Relaxed crystal structures

CaMgSb2 (Pnma), relaxed in r2SCAN+rVV10:
{"group": "Pnma", "cell": {"a": 22.637, "b": 4.392, "c": 4.436}, "sites": [["Ca", "4c", 0.1088, 0.25, 0.2273], ["Mg", "4c", 0.2503, 0.25, 0.7292], ["Sb", "4c", 0.0017, 0.25, 0.7174], ["Sb", "4c", 0.331, 0.25, 0.2291]]}

La2AlTe (Cmcm), relaxed in r2SCAN+rVV10:
{"group": "Cmcm", "cell": {"a": 4.696, "b": 24.681, "c": 4.426}, "sites": [["La", "4c", 0, 0.0622, 0.25], ["La", "4c", 0, 0.324, 0.25], ["Al", "4c", 0, 0.4657, 0.25], ["Te", "4c", 0, 0.1922, 0.25]]}

InSbTe3 (R-3m), relaxed in r2SCAN+rVV10:
{"group": "R-3m", "cell": {"a": 4.279, "c": 61.007}, "sites": [["In", "6c", 0, 0, 0.4495], ["Sb", "6c", 0, 0, 0.052], ["Te", "6c", 0, 0, 0.1403], ["Te", "6c", 0, 0, 0.2491], ["Te", "6c", 0, 0, 0.3576]]}

InSbTe3 (P21/m), relaxed in r2SCANh:
{"group": "P2_1/m", "cell": {"a": 7.368, "b": 4.267, "c": 10.873, "beta": 101.78}, "sites": [["In", "2e", 0.8598, 0.25, 0.8219], ["Sb", "2e", 0.6516, 0.25, 0.1927], ["Te", "2e", 0.2394, 0.25, 0.0048], ["Te", "2e", 0.0294, 0.25, 0.3333], ["Te", "2e", 0.4744, 0.25, 0.6597]]}
